Relaxed structures from a DFT study of the Σ5 (310) twin boundary in B20 CoSi

They can include metastable forms and reference structures, such as a clean host or a free molecule. Learned potentials proposed many of the starting structures, and made any amorphous part.

One form of the boundary (72 Co and 72 Si atoms), relaxed in r2SCAN:
144
Lattice="4.3824 0 0 0 13.8583 0 0 0 25.4932" pbc="T T T"
Si 3.166 4.085 0.156
Co 3.2 6.47 0.229
Co 1.018 3.247 0.39
Si 0.969 5.633 0.485
Co 2.286 8.925 0.714
Si 2.336 11.243 0.819
Si 0.148 8.119 1.051
Co 0.105 10.425 1.133
Si 3.161 13.804 1.476
Co 3.219 2.323 1.656
Co 1.028 12.959 1.67
Si 0.976 1.492 1.866
Co 2.297 4.796 2.186
Si 2.341 7.078 2.301
Si 0.149 4.002 2.52
Co 0.086 6.292 2.637
Si 3.168 9.558 2.813
Co 3.222 12.008 2.865
Co 1.009 8.714 3.117
Si 0.973 11.155 3.089
Co 2.304 0.687 3.524
Si 2.37 2.978 3.73
Si 0.14 13.724 3.805
Co 0.087 2.141 4.076
Si 3.172 5.506 4.434
Co 3.175 7.832 4.461
Co 1.044 4.632 4.559
Si 0.985 6.963 4.711
Co 2.262 10.33 4.72
Si 2.294 12.657 4.792
Si 0.108 9.546 5.113
Co 0.073 11.833 5.112
Co 1.096 0.416 5.958
Si 3.287 1.317 5.958
Si 1.096 2.835 5.958
Co 3.287 3.771 5.958
Si 2.083 9.546 6.802
Co 2.118 11.833 6.804
Si 4.28 12.657 7.123
Si 1.206 6.963 7.205
Co 4.312 10.33 7.195
Co 1.147 4.632 7.357
Si 3.401 5.506 7.482
Co 3.398 7.832 7.455
Co 2.104 2.141 7.839
Si 2.051 13.724 8.111
Si 4.203 2.978 8.186
Co 4.269 0.687 8.391
Co 1.182 8.714 8.799
Si 1.218 11.155 8.827
Si 3.405 9.558 9.103
Co 3.352 12.008 9.051
Co 2.105 6.292 9.279
Si 2.043 4.002 9.396
Si 4.233 7.078 9.615
Co 4.277 4.796 9.73
Si 1.216 1.492 10.05
Co 1.164 12.959 10.246
Co 3.354 2.323 10.26
Si 3.413 13.804 10.44
Co 2.086 10.425 10.783
Si 2.043 8.119 10.865
Si 4.238 11.243 11.097
Co 4.287 8.925 11.202
Si 1.222 5.633 11.431
Co 1.173 3.247 11.526
Co 3.374 6.47 11.687
Si 3.407 4.085 11.759
Co 2.082 0.755 12.086
Si 2.042 12.293 12.278
Si 4.234 1.565 12.385
Co 4.274 13.104 12.576
Si 1.216 9.773 12.903
Co 1.183 7.388 12.975
Co 3.364 10.611 13.137
Si 3.413 8.225 13.231
Co 2.096 4.934 13.461
Si 2.047 2.616 13.565
Si 4.234 5.739 13.798
Co 4.277 3.433 13.88
Si 1.221 0.054 14.222
Co 3.355 0.9 14.417
Co 1.163 11.535 14.403
Si 3.407 12.367 14.612
Co 2.085 9.062 14.932
Si 2.041 6.78 15.048
Si 4.234 9.856 15.267
Co 4.296 7.567 15.383
Co 1.16 1.85 15.611
Si 1.214 4.3 15.56
Si 3.41 2.703 15.835
Co 3.373 5.144 15.863
Co 2.078 13.172 16.271
Si 2.012 10.881 16.476
Si 4.242 0.134 16.552
Co 4.295 11.717 16.823
Co 1.207 6.026 17.207
Si 1.21 8.353 17.181
Co 3.338 9.227 17.306
Si 2.088 1.201 17.539
Co 2.121 3.528 17.467
Si 3.398 6.895 17.458
Co 4.31 2.025 17.858
Si 4.274 4.313 17.86
Co 1.096 10.088 18.705
Si 3.287 11.023 18.705
Si 1.096 12.541 18.705
Co 3.287 13.443 18.705
Si 2.299 4.313 19.549
Co 2.264 2.025 19.551
Si 0.103 1.201 19.87
Co 0.07 3.528 19.942
Si 3.176 6.895 19.951
Co 3.235 9.227 20.103
Co 0.984 6.026 20.202
Si 0.981 8.353 20.228
Co 2.278 11.717 20.586
Si 2.331 0.134 20.857
Si 0.179 10.881 20.933
Co 0.113 13.172 21.138
Co 3.201 5.144 21.546
Si 3.164 2.703 21.574
Co 1.031 1.85 21.798
Si 0.977 4.3 21.85
Co 2.277 7.567 22.026
Si 2.34 9.856 22.142
Si 0.15 6.78 22.361
Co 0.106 9.062 22.477
Si 3.167 12.367 22.797
Co 3.219 0.9 22.992
Co 1.028 11.535 23.006
Si 0.97 0.054 23.187
Co 2.296 3.433 23.529
Si 2.339 5.739 23.612
Si 0.144 2.616 23.844
Co 0.095 4.934 23.948
Si 3.161 8.225 24.178
Co 3.21 10.611 24.272
Co 1.008 7.388 24.434
Si 0.975 9.773 24.506
Co 2.3 13.104 24.833
Si 2.34 1.565 25.024
Si 0.149 12.293 25.131
Co 0.109 0.755 25.323

One form of the boundary (72 Co and 72 Si atoms), relaxed in r2SCAN:
144
Lattice="4.3824 0 0 0 13.8583 0 0 0 25.4701" pbc="T T T"
Si 1.018 8.21 0.128
Co 1.061 10.594 0.219
Co 3.249 7.376 0.379
Si 3.209 9.754 0.452
Co 0.146 13.084 0.79
Si 0.185 1.544 0.984
Si 2.379 12.274 1.084
Co 2.334 0.732 1.282
Si 1.016 4.065 1.604
Co 1.05 6.45 1.66
Co 3.251 3.224 1.839
Si 3.201 5.621 1.931
Co 0.139 8.917 2.149
Si 0.188 11.223 2.267
Si 2.379 8.097 2.521
Co 2.346 10.411 2.571
Si 0.999 13.784 2.927
Co 1.058 2.312 3.114
Co 3.25 12.931 3.124
Si 3.19 1.472 3.317
Co 0.141 4.774 3.635
Si 0.181 7.049 3.721
Si 2.381 3.996 3.969
Co 2.317 6.287 4.029
Si 1.071 9.555 4.271
Co 1.057 11.985 4.321
Si 3.199 11.12 4.542
Co 3.306 8.705 4.574
Co 0.124 0.659 4.97
Si 0.185 2.95 5.183
Si 2.343 13.694 5.262
Co 2.284 2.103 5.525
Si 1.022 5.423 5.802
Co 3.271 4.608 6.01
Co 0.106 10.267 6.179
Si 0.102 12.631 6.228
Si 0.073 7.803 6.485
Co 2.268 11.765 6.546
Co 2.256 7.111 6.642
Si 2.237 9.364 6.558
Co 3.286 0.407 7.399
Si 1.091 1.307 7.414
Si 3.279 2.837 7.399
Co 1.094 3.719 7.405
Co 4.276 11.865 8.242
Si 4.215 9.639 8.326
Si 2.052 12.671 8.542
Si 3.316 6.999 8.638
Co 2.067 10.353 8.631
Co 3.304 4.668 8.774
Si 1.166 5.535 8.853
Co 1.107 7.858 8.89
Co 4.265 2.151 9.286
Si 1.986 2.995 9.613
Si 4.211 13.743 9.557
Co 2.05 0.702 9.823
Co 3.32 8.731 10.248
Si 3.355 11.186 10.274
Co 1.12 12.034 10.489
Si 1.176 9.581 10.552
Co 4.242 6.3 10.694
Si 4.193 4.02 10.821
Si 1.983 7.089 11.043
Co 2.046 4.812 11.156
Si 3.37 1.512 11.486
Co 1.127 2.341 11.69
Co 3.316 12.981 11.688
Si 1.185 13.827 11.879
Co 4.234 10.447 12.219
Si 4.188 8.132 12.299
Si 2.004 11.265 12.54
Co 2.051 8.945 12.642
Si 3.364 5.649 12.863
Co 3.322 3.264 12.954
Co 1.133 6.482 13.114
Si 1.173 4.104 13.187
Co 4.236 0.775 13.525
Si 4.198 12.315 13.719
Si 2.004 1.585 13.819
Co 2.048 13.127 14.017
Si 3.366 9.794 14.339
Co 3.333 7.408 14.395
Co 1.131 10.634 14.574
Si 1.182 8.237 14.666
Co 4.243 4.941 14.884
Si 4.194 2.635 15.002
Co 2.036 3.447 15.307
Si 2.003 5.761 15.256
Si 3.383 0.074 15.662
Co 3.324 11.547 15.849
Co 1.132 0.927 15.859
Si 1.192 12.386 16.052
Co 4.241 9.084 16.37
Si 4.201 6.81 16.456
Si 2.001 9.862 16.704
Co 2.065 7.571 16.764
Si 3.311 4.303 17.006
Co 3.326 1.874 17.056
Si 1.184 2.739 17.277
Co 1.076 5.153 17.309
Co 4.258 13.199 17.705
Si 4.197 10.908 17.918
Si 2.039 0.164 17.997
Co 2.098 11.756 18.26
Si 3.361 8.435 18.537
Co 1.111 9.25 18.745
Co 4.277 3.591 18.914
Si 4.28 1.228 18.963
Si 4.309 6.055 19.22
Co 2.114 2.093 19.281
Si 2.145 4.495 19.293
Co 2.126 6.748 19.377
Co 3.289 10.139 20.14
Si 1.103 11.022 20.135
Si 3.291 12.551 20.149
Co 1.096 13.452 20.134
Co 0.107 1.993 20.977
Si 0.167 4.219 21.061
Si 2.33 1.187 21.277
Co 2.316 3.505 21.366
Si 1.067 6.859 21.373
Co 1.078 9.19 21.509
Co 3.276 6.001 21.625
Si 3.216 8.323 21.588
Co 0.117 11.708 22.021
Si 0.171 0.115 22.292
Si 2.396 10.863 22.348
Co 2.332 13.157 22.558
Si 1.028 2.673 23.009
Co 1.062 5.127 22.983
Co 3.262 1.824 23.224
Si 3.206 4.278 23.287
Co 0.14 7.559 23.429
Si 0.189 9.838 23.556
Si 2.399 6.77 23.778
Co 2.337 9.047 23.891
Si 1.012 12.347 24.221
Co 1.066 0.878 24.423
Co 3.255 11.517 24.425
Si 3.197 0.032 24.614
Co 0.148 3.411 24.954
Si 0.194 5.726 25.034
Si 2.379 2.594 25.275
Co 2.332 4.914 25.377

One form of the boundary (70 Co and 70 Si atoms), relaxed in r2SCAN:
140
Lattice="4.3824 0 0 0 13.8583 0 0 0 25.164" pbc="T T T"
Co 0.131 10.363 0.159
Si 0.186 12.643 0.234
Si 2.372 9.548 0.484
Co 2.33 11.845 0.59
Si 1.013 1.286 0.821
Co 1.056 3.685 0.902
Co 3.245 0.455 1.07
Si 3.201 2.843 1.144
Co 0.136 6.178 1.464
Si 0.177 8.495 1.654
Si 2.368 5.363 1.771
Co 2.327 7.68 1.961
Si 1.01 11.016 2.28
Co 1.054 13.403 2.354
Co 3.248 10.174 2.523
Si 3.204 12.572 2.603
Co 0.139 2.013 2.835
Si 0.181 4.31 2.941
Si 2.377 1.215 3.19
Co 2.322 3.495 3.266
Si 0.995 6.863 3.6
Co 3.248 5.996 3.803
Co 1.053 9.239 3.784
Si 3.198 8.394 3.995
Co 0.145 11.746 4.3
Si 0.208 0.198 4.414
Si 2.375 10.936 4.622
Co 2.326 13.248 4.761
Co 1.064 5.06 4.987
Si 1.045 2.747 5.109
Co 3.286 1.851 5.221
Si 3.273 4.144 5.245
Co 0.129 7.557 5.674
Si 0.201 9.891 5.824
Si 2.335 6.713 5.948
Co 2.305 9.039 6.149
Si 1.025 12.461 6.54
Co 1.089 0.973 6.55
Si 3.308 0.068 6.725
Co 3.277 11.593 6.655
Si 0.067 5.54 6.889
Co 2.229 4.599 7.193
Co 3.287 1.878 8.003
Si 1.096 2.757 8.003
Co 3.287 7.285 8.003
Si 1.096 8.178 8.003
Si 3.287 9.745 8.003
Co 1.096 10.662 8.003
Co 4.344 4.599 8.814
Si 2.124 5.54 9.118
Si 3.265 0.068 9.282
Co 3.297 11.593 9.352
Co 1.102 0.973 9.457
Si 1.166 12.461 9.467
Co 4.269 9.039 9.857
Si 4.238 6.713 10.059
Si 1.99 9.891 10.183
Co 2.062 7.557 10.333
Co 3.287 1.851 10.786
Si 3.3 4.144 10.761
Si 1.146 2.747 10.898
Co 1.127 5.06 11.02
Co 4.247 13.248 11.246
Si 4.198 10.936 11.385
Si 1.983 0.198 11.593
Co 2.046 11.746 11.707
Si 3.376 8.394 12.012
Co 3.325 5.996 12.204
Co 1.138 9.239 12.223
Si 1.197 6.863 12.407
Co 4.251 3.495 12.741
Si 4.197 1.215 12.816
Si 2.011 4.31 13.066
Co 2.052 2.013 13.172
Si 3.369 12.572 13.403
Co 3.326 10.174 13.484
Si 1.181 11.016 13.726
Co 1.137 13.403 13.652
Co 4.247 7.68 14.046
Si 4.205 5.363 14.236
Si 2.014 8.495 14.353
Co 2.056 6.178 14.543
Co 3.328 0.455 14.936
Si 3.373 2.843 14.862
Co 1.135 3.685 15.105
Si 1.178 1.286 15.185
Co 4.244 11.845 15.417
Si 4.202 9.548 15.523
Co 2.06 10.363 15.848
Si 2.006 12.643 15.772
Si 3.388 6.995 16.182
Co 3.33 4.619 16.366
Co 1.134 7.863 16.385
Si 1.185 5.464 16.577
Co 4.237 2.112 16.882
Si 4.174 13.661 16.996
Si 2.007 2.922 17.204
Co 2.056 0.611 17.343
Co 3.318 8.798 17.569
Si 3.337 11.111 17.691
Si 1.109 9.714 17.827
Co 1.096 12.007 17.803
Co 4.254 6.301 18.256
Si 4.182 3.967 18.406
Si 2.047 7.145 18.53
Co 2.077 4.819 18.731
Si 3.357 1.397 19.122
Co 3.293 12.886 19.132
Co 1.106 2.265 19.237
Si 1.074 13.791 19.307
Si 4.316 8.319 19.471
Co 2.153 9.259 19.775
Co 3.287 3.196 20.585
Si 1.096 4.113 20.585
Si 3.287 5.681 20.585
Co 1.096 6.573 20.585
Si 3.287 11.101 20.585
Co 1.096 11.98 20.585
Co 0.038 9.259 21.396
Si 2.258 8.319 21.7
Co 1.085 2.265 21.934
Si 1.117 13.791 21.864
Si 3.216 1.397 22.049
Co 3.281 12.886 22.039
Co 0.114 4.819 22.439
Si 0.144 7.145 22.641
Si 2.392 3.967 22.765
Co 2.32 6.301 22.915
Si 1.082 9.714 23.343
Co 1.095 12.007 23.368
Si 3.236 11.111 23.48
Co 3.255 8.798 23.602
Co 0.135 0.611 23.828
Si 0.184 2.922 23.967
Si 2.4 13.661 24.175
Co 2.336 2.112 24.289
Si 1.006 5.464 24.594
Co 3.244 4.619 24.805
Co 1.057 7.863 24.786
Si 3.186 6.995 24.989

The cleaved cell (72 Co and 72 Si atoms, net moment 12.6 μB), relaxed in r2SCAN:
144
Lattice="4.3824 0 0 0 13.8583 0 0 0 38.4932" pbc="T T F"
Si 1.126 2.86 6.846
Co 1.157 0.527 7.045
Si 3.381 1.237 7.072
Co 3.309 3.622 7.128
Co 2.102 11.834 7.539
Si 2.066 9.551 7.569
Si 4.248 12.586 7.574
Co 4.309 10.328 7.984
Si 1.132 7.031 8.132
Co 1.136 4.646 8.324
Si 3.378 5.559 8.346
Co 3.308 7.857 8.444
Co 2.095 2.117 8.876
Si 2.066 13.669 8.951
Si 4.235 2.953 9.143
Co 4.309 0.65 9.354
Si 1.228 11.173 9.583
Co 1.146 8.749 9.722
Co 3.382 12.035 9.813
Si 3.39 9.618 9.932
Co 2.079 6.302 10.182
Si 2.053 4.012 10.329
Si 4.205 7.109 10.517
Co 4.297 4.834 10.675
Si 1.232 1.477 10.991
Co 1.163 12.906 11.085
Co 3.365 2.325 11.189
Si 3.413 13.764 11.327
Co 2.087 10.469 11.622
Si 2.035 8.162 11.766
Si 4.227 11.249 11.95
Co 4.271 8.958 12.088
Si 1.217 5.647 12.365
Co 1.177 3.245 12.452
Co 3.357 6.484 12.583
Si 3.411 4.091 12.685
Co 2.089 0.734 12.981
Si 2.042 12.286 13.158
Si 4.24 1.555 13.296
Co 4.276 13.093 13.457
Si 1.215 9.785 13.783
Co 1.177 7.407 13.877
Co 3.362 10.617 14.014
Si 3.41 8.24 14.125
Co 2.095 4.94 14.373
Si 2.05 2.614 14.476
Si 4.231 5.752 14.707
Co 4.28 3.439 14.789
Si 1.22 0.05 15.115
Co 3.356 0.897 15.314
Co 1.162 11.536 15.287
Si 3.406 12.365 15.5
Co 2.083 9.071 15.824
Si 2.038 6.791 15.951
Si 4.231 9.863 16.159
Co 4.292 7.576 16.283
Co 1.16 1.847 16.511
Si 1.212 4.305 16.467
Si 3.409 2.702 16.739
Co 3.37 5.148 16.766
Co 2.079 13.173 17.161
Si 4.242 0.133 17.449
Si 2.011 10.885 17.369
Co 4.295 11.719 17.716
Co 1.203 6.032 18.108
Si 1.208 8.358 18.079
Co 3.336 9.233 18.2
Si 2.086 1.198 18.44
Co 2.118 3.525 18.369
Si 3.394 6.901 18.358
Co 4.308 2.022 18.758
Si 4.273 4.312 18.76
Co 1.096 10.093 19.601
Si 3.287 11.028 19.602
Si 1.097 12.543 19.602
Co 3.288 13.443 19.605
Si 2.301 4.308 20.449
Co 2.267 2.02 20.453
Si 0.107 1.197 20.771
Co 0.074 3.522 20.841
Si 3.178 6.901 20.842
Co 3.239 9.234 21.002
Co 0.987 6.031 21.093
Si 0.983 8.359 21.121
Co 2.279 11.722 21.488
Si 2.333 0.133 21.764
Si 0.18 10.889 21.836
Co 0.112 13.175 22.051
Co 3.203 5.147 22.436
Si 3.168 2.697 22.473
Co 1.033 1.842 22.704
Si 0.98 4.3 22.739
Co 2.28 7.578 22.916
Si 2.342 9.868 23.042
Si 0.151 6.79 23.245
Co 0.108 9.073 23.375
Si 3.168 12.373 23.714
Co 3.218 0.896 23.908
Co 1.031 11.544 23.918
Si 0.972 0.052 24.106
Co 2.295 3.431 24.419
Si 2.34 5.744 24.49
Si 0.145 2.606 24.742
Co 0.095 4.93 24.827
Si 3.158 8.245 25.064
Co 3.215 10.625 25.187
Co 1.012 7.405 25.313
Si 0.977 9.794 25.409
Co 2.299 13.104 25.768
Si 2.34 1.549 25.937
Si 0.149 12.303 26.061
Co 0.106 0.746 26.258
Si 3.168 4.07 26.519
Co 3.213 6.484 26.607
Co 1.024 3.223 26.775
Si 0.964 5.639 26.819
Co 2.295 8.967 27.096
Si 2.349 11.261 27.25
Si 0.149 8.166 27.409
Co 0.106 10.472 27.574
Si 3.176 13.794 27.936
Co 3.183 2.332 28.052
Co 1.038 12.91 28.137
Si 0.966 1.481 28.298
Co 2.264 4.829 28.486
Si 2.35 7.1 28.662
Si 0.122 3.986 28.896
Co 0.088 6.301 28.967
Si 3.177 9.608 29.245
Co 3.22 12.026 29.37
Co 1.036 8.74 29.452
Si 0.969 11.166 29.607
Co 2.283 0.597 29.933
Si 2.332 2.903 30.244
Co 0.092 2.147 30.339
Si 0.138 13.716 30.492
Co 3.234 7.849 30.707
Co 1.039 4.71 30.817
Si 3.199 5.461 30.79
Si 1.03 7.036 31.053
Co 2.26 10.286 31.212
Si 2.272 12.598 31.453
Si 0.104 9.48 31.617
Co 0.073 11.763 31.647
